Relaxed surfaces of Nb2WRe5N12 (Amm2)

Miller indices refer to the conventional cell with roughly a = 10.5 Å, b = 8.5 Å, c = 4.9 Å. A slab's termination, or an adsorbate's site, needn't be the most stable one. Unless it was free, the lattice is the bulk crystal's, which may come from another functional.

A (001) slab (60 N, 10 Nb, 25 Re and 5 W atoms), relaxed in r2SCAN with the first 38 atoms held:
100
Lattice="8.5321 0 0 0 10.5223 0 0 0 27.9881" pbc="T T F"
N 2.853 1.3 12.331
N 5.679 1.3 12.331
Re 0 5.261 12.314
N 2.853 9.222 12.331
N 5.679 9.222 12.331
N 0 1.282 12.368
Re 2.821 5.261 12.355
Re 5.711 5.261 12.355
N 0 9.24 12.368
Re 1.499 0 13.133
Re 7.033 0 13.133
N 4.266 4.023 13.12
N 4.266 6.5 13.12
W 4.266 0 13.212
N 1.382 4.023 13.184
N 7.151 4.023 13.184
N 1.382 6.499 13.184
N 7.151 6.499 13.184
Nb 0 2.487 13.984
Nb 0 8.036 13.984
N 1.413 1.3 14.793
N 4.266 1.282 14.83
N 7.119 1.3 14.793
Re 1.445 5.261 14.817
Re 4.266 5.261 14.776
Re 7.087 5.261 14.817
N 1.413 9.222 14.793
N 4.266 9.24 14.83
N 7.119 9.222 14.793
Re 2.767 0 15.595
Re 5.765 0 15.595
N 0 4.023 15.582
N 2.884 4.023 15.646
N 5.648 4.023 15.646
N 0 6.5 15.582
N 2.884 6.499 15.646
N 5.648 6.499 15.646
W 0 0 15.674
Re 0 5.261 7.548
Re 2.874 5.261 7.589
Re 5.658 5.261 7.589
N 1.385 3.989 8.27
N 4.266 4.029 8.289
N 7.147 3.989 8.27
N 1.385 6.533 8.27
N 4.266 6.493 8.289
N 7.147 6.533 8.27
Nb 0 2.53 9.355
Nb 0 7.993 9.355
N 4.266 1.215 9.896
N 1.376 1.271 9.86
N 7.156 1.271 9.86
Re 1.454 5.261 9.931
Re 4.266 5.261 9.904
Re 7.078 5.261 9.931
N 1.376 9.251 9.86
N 4.266 9.308 9.896
N 7.156 9.251 9.86
Re 2.828 0 10.626
Re 5.704 0 10.626
W 0 0 10.7
N 0 4.012 10.715
N 0 6.511 10.715
N 2.87 4.003 10.757
N 5.662 4.003 10.757
N 2.87 6.52 10.757
N 5.662 6.52 10.757
Nb 4.266 2.481 11.413
Nb 4.266 8.041 11.413
Nb 4.266 2.684 16.621
Nb 4.266 7.838 16.621
N 2.849 1.265 17.208
N 5.683 1.265 17.208
N 2.849 9.257 17.208
N 5.683 9.257 17.208
N 0 1.267 17.282
Re 0 5.261 17.257
Re 2.799 5.261 17.348
Re 5.733 5.261 17.348
N 0 9.255 17.282
N 4.266 4.033 18.043
N 4.266 6.489 18.043
Re 1.447 0 18.079
W 4.266 0 18.07
Re 7.085 0 18.079
N 1.388 4.008 18.122
N 7.144 4.008 18.122
N 1.388 6.514 18.122
N 7.144 6.514 18.122
Nb 0 2.747 18.644
Nb 0 7.775 18.644
N 4.266 1.247 19.716
N 1.373 1.264 19.735
N 7.159 1.264 19.735
N 1.373 9.258 19.735
N 4.266 9.275 19.716
N 7.159 9.258 19.735
Re 2.927 0 20.418
Re 5.605 0 20.418
W 0 0 20.487
